Crystal record: NaBaGa3P4 (P-43m)

This crystal was derived from NaSrIn3P4 (P-43m; itself a randomly generated crystal) by replacing Sr by Ba, then replacing In by Ga.

VASP relaxed the cell in PBE, with PBE PAW potentials (Na_pv, P, Ga_d, Ba_sv), a 450 eV cutoff, Gaussian smearing of 0.1 eV. That geometry also served for rSCAN (GPAW) and LDA (Quantum ESPRESSO). A copy was also relaxed with the machine-learned potential PET-MAD-S 1.6.

Computing times, on virtual CPUs of a shared server
Method | k-points | One run
PBE (VASP) | 5×5×5 | not given
rSCAN (GPAW) | 5×5×5 | 2.9 min on 2 CPUs
PET-MAD-S 1.6 | n/a | under 1 s on 1 CPU
One run is the wall time to compute the 9-atom cell from scratch, at fixed geometry with those k-points, plus any analysis of its bands, orbitals and charges, which differs between methods.

A machine-learned potential finds that this structure, once disturbed, distorts and gains at least 53 meV per atom. The density of states is a broadened average over interpolated bands, and can be 20% or more from the value at the Fermi level itself. The orbitals' densities at the program's own Fermi level add up to more than the PBE density of states. Two such values in three are over 10% too low, and some by half. The formation energy's elemental references include orthorhombic P.

The crystal is cubic (P-43m). Its primitive cell in POSCAR format:
NaBaGa3P4
1.0
-6.2238 0 0
0 0 6.2238
0 6.2238 0
Na P Ba Ga
1 4 1 3
Direct
0.5 0.5 0.5
0.2684 0.2684 0.7316
0.7316 0.2684 0.2684
0.7316 0.7316 0.7316
0.2684 0.7316 0.2684
0 0 0
0.5 0 0.5
0.5 0.5 0
0 0.5 0.5

Method | Formation energy (eV/atom) | Volume per atom (Å³) | Density of states within 0.4 eV of E_F (states/eV per atom)
PBE | −0.121 | 26.79 | 0.16
PET-MAD-S 1.6 | −0.211 | 26.02 | n/a
rSCAN | n/a | n/a | 0.11
LDA | n/a | n/a | 0.20

It has no band gap in PBE, and the states at the Fermi level are mainly P p and Ga s.

At 0 K, PET-MAD-S 1.6 finds it unstable against strain.